Relaxed structures from a DFT study of O3 adsorbed on Ru(0001) precovered with 2.5 acac per nm²

They can include metastable forms and reference structures, such as a clean host or a free molecule. Learned potentials proposed many of the starting structures, and made any amorphous part.

A slab (C20H28O11Ru100, net moment 0.8 μB), relaxed in rev-vdW-DF2 with the first 50 atoms held:
159
Lattice="13.5531 0 0 -6.7765 11.7373 0 0 0 25" pbc="T T F"
Ru 0 1.565 6
Ru 2.711 1.565 6
Ru 5.421 1.565 6
Ru 8.132 1.565 6
Ru 10.842 1.565 6
Ru -1.355 3.912 6
Ru 1.355 3.912 6
Ru 4.066 3.912 6
Ru 6.777 3.912 6
Ru 9.487 3.912 6
Ru -2.711 6.26 6
Ru 0 6.26 6
Ru 2.711 6.26 6
Ru 5.421 6.26 6
Ru 8.132 6.26 6
Ru -4.066 8.607 6
Ru -1.355 8.607 6
Ru 1.355 8.607 6
Ru 4.066 8.607 6
Ru 6.776 8.607 6
Ru -5.421 10.955 6
Ru -2.711 10.955 6
Ru 0 10.955 6
Ru 2.711 10.955 6
Ru 5.421 10.955 6
Ru 1.355 0.782 8.138
Ru 4.066 0.782 8.138
Ru 6.777 0.782 8.138
Ru 9.487 0.782 8.138
Ru 12.198 0.782 8.138
Ru 0 3.13 8.138
Ru 2.711 3.13 8.138
Ru 5.421 3.13 8.138
Ru 8.132 3.13 8.138
Ru 10.843 3.13 8.138
Ru -1.355 5.477 8.138
Ru 1.355 5.477 8.138
Ru 4.066 5.477 8.138
Ru 6.777 5.477 8.138
Ru 9.487 5.477 8.138
Ru -2.711 7.825 8.138
Ru 0 7.825 8.138
Ru 2.711 7.825 8.138
Ru 5.421 7.825 8.138
Ru 8.132 7.825 8.138
Ru -4.066 10.172 8.138
Ru -1.355 10.172 8.138
Ru 1.355 10.172 8.138
Ru 4.066 10.172 8.138
Ru 6.777 10.172 8.138
Ru 0.013 1.573 10.272
Ru 2.715 1.557 10.258
Ru 5.431 1.562 10.28
Ru 8.125 1.568 10.257
Ru 10.852 1.571 10.254
Ru -1.36 3.912 10.319
Ru 1.341 3.903 10.279
Ru 4.063 3.902 10.275
Ru 6.762 3.917 10.253
Ru 9.486 3.908 10.272
Ru -2.709 6.26 10.285
Ru -0.005 6.257 10.286
Ru 2.715 6.256 10.279
Ru 5.414 6.262 10.274
Ru 8.118 6.269 10.273
Ru -4.065 8.61 10.276
Ru -1.36 8.607 10.274
Ru 1.358 8.598 10.284
Ru 4.066 8.597 10.277
Ru 6.773 8.605 10.287
Ru 2.702 10.947 10.261
Ru -5.415 10.951 10.261
Ru -2.72 10.962 10.268
Ru 0.008 10.955 10.276
Ru 5.43 10.956 10.272
Ru 4.097 0.792 12.309
Ru 9.509 0.779 12.321
Ru 12.18 0.772 12.293
Ru 2.745 3.089 12.305
Ru 5.424 3.11 12.311
Ru 8.152 3.155 12.331
Ru 4.08 5.431 12.335
Ru 6.784 5.465 12.303
Ru -2.724 7.848 12.339
Ru -0.001 7.832 12.342
Ru 2.739 7.808 12.338
Ru 8.115 7.85 12.316
Ru -1.377 10.197 12.312
Ru 1.356 10.181 12.348
Ru 4.103 10.203 12.334
Ru 6.784 10.172 12.302
Ru 1.338 0.776 12.43
Ru 6.782 0.781 12.423
Ru -0.001 3.075 12.38
Ru 10.767 3.103 12.361
Ru 1.368 5.444 12.352
Ru -1.363 5.471 12.39
Ru 9.445 5.497 12.371
Ru 5.46 7.798 12.442
Ru -4.079 10.202 12.379
O 9.22 2.763 14.083
H 1.946 5.58 14.194
H 8.764 5.646 14.164
O 3.062 7.793 14.341
H 3.896 10.411 14.326
C 9.065 1.384 14.352
O 0.128 2.6 14.39
O 4.324 5.233 14.44
O -2.775 7.682 14.382
O -0.032 7.664 14.379
C 4.314 8.232 14.426
O 1.273 10.399 14.362
C 0.883 0.296 14.492
C 7.619 1.019 14.494
C 1.163 1.729 14.452
C -2.684 6.384 14.514
C -0.144 6.37 14.516
O -4.141 10.393 14.505
H 2.788 3.203 14.626
C -1.415 5.689 14.575
C 5.447 7.336 14.627
C 0.419 11.396 14.567
H -1.374 10.149 14.679
H 13.39 0.084 14.773
C 1.076 5.61 14.942
C 9.64 5.652 14.932
C 4.443 9.635 14.946
H 6.979 1.765 14.988
H -1.416 4.683 15.004
C 5.168 5.972 15.031
C 2.402 2.284 15.122
H 6.31 7.789 15.133
H 5.481 9.932 15.126
H 3.221 1.553 15.16
H 9.812 4.619 15.249
C -0.876 10.986 15.221
C -4.942 11.098 15.159
H 5.196 0.084 15.323
H 11.026 1.144 15.264
H 0.845 4.589 15.258
C 9.962 0.993 15.508
H 1.589 6.197 15.723
H 9.134 6.268 15.704
H 3.014 11.689 15.801
H 3.882 9.687 15.896
H 2.143 2.593 16.154
H 6.922 5.58 16.186
H -0.644 10.567 16.217
C 5.833 5.428 16.254
H 9.717 1.636 16.375
H 5.595 4.365 16.381
O 8.02 7.921 16.377
C -4.983 10.978 16.639
H -5.923 10.452 16.913
H -4.141 10.381 17.007
H 1.758 0.232 17.115
H 5.512 6.002 17.14
O 7.307 8.017 17.52
O 6.313 8.904 17.477
